Relaxed crystal structures

Cs2Sn2O3 (R-3m), relaxed in r2SCAN+rVV10:
{"group": "R-3m", "cell": {"a": 6.203, "c": 15.977}, "sites": [["Cs", "3a", 0, 0, 0], ["Cs", "3b", 0, 0, 0.5], ["Sn", "6c", 0, 0, 0.2695], ["O", "9e", 0.5, 0, 0]]}

Cs2HgSnO4 (I-4), relaxed in r2SCAN+rVV10:
{"group": "I-4", "cell": {"a": 6.496, "c": 7.889}, "sites": [["Sn", "2a", 0, 0, 0], ["Hg", "2c", 0, 0.5, 0.25], ["Cs", "2b", 0, 0, 0.5], ["Cs", "2d", 0, 0.5, 0.75], ["O", "8g", 0.1368, 0.2185, 0.1304]]}

CsRbSn2O3 (R-3m), relaxed in r2SCAN+rVV10:
{"group": "R-3m", "cell": {"a": 6.099, "c": 15.797}, "sites": [["Rb", "3a", 0, 0, 0], ["Cs", "3b", 0, 0, 0.5], ["Sn", "6c", 0, 0, 0.2672], ["O", "9e", 0.5, 0, 0]]}

Cs3Sn2O3Br (P-3m1), relaxed in r2SCAN+rVV10:
{"group": "P-3m1", "cell": {"a": 6.183, "c": 7.763}, "sites": [["Cs", "1a", 0, 0, 0], ["Cs", "2d", "1/3", "2/3", 0.6595], ["Sn", "2d", "1/3", "2/3", 0.1326], ["O", "3e", 0.5, 0, 0], ["Br", "1b", 0, 0, 0.5]]}

Rb2PbSnO3 (R3m), relaxed in r2SCAN+rVV10:
{"group": "R3m", "cell": {"a": 6.175, "c": 14.772}, "sites": [["Rb", "3a", 0, 0, 0], ["Rb", "3a", 0, 0, 0.5008], ["Sn", "3a", 0, 0, 0.2605], ["Pb", "3a", 0, 0, 0.743], ["O", "9b", 0.4973, 0.5027, -0.0035]]}

CsKSn2O3 (R32), relaxed in r2SCAN+rVV10:
{"group": "R32", "cell": {"a": 6.026, "c": 15.735}, "sites": [["K", "3a", 0, 0, 0], ["Cs", "3b", 0, 0, 0.5], ["Sn", "6c", 0, 0, 0.2667], ["O", "9d", 0.4584, 0, 0]]}

KSnON (P3m1), relaxed in r2SCAN+rVV10:
{"group": "P3m1", "cell": {"a": 3.439, "c": 6.577}, "sites": [["N", "1a", 0, 0, 0], ["Sn", "1b", "1/3", "2/3", 0.122], ["O", "1b", "1/3", "2/3", 0.4098], ["K", "1c", "2/3", "1/3", 0.6382]]}

RbNaSn2O3 (R32), relaxed in r2SCAN+rVV10:
{"group": "R32", "cell": {"a": 5.768, "c": 14.666}, "sites": [["Na", "3a", 0, 0, 0], ["Rb", "3b", 0, 0, 0.5], ["Sn", "6c", 0, 0, 0.2614], ["O", "9d", 0.3973, 0, 0]]}
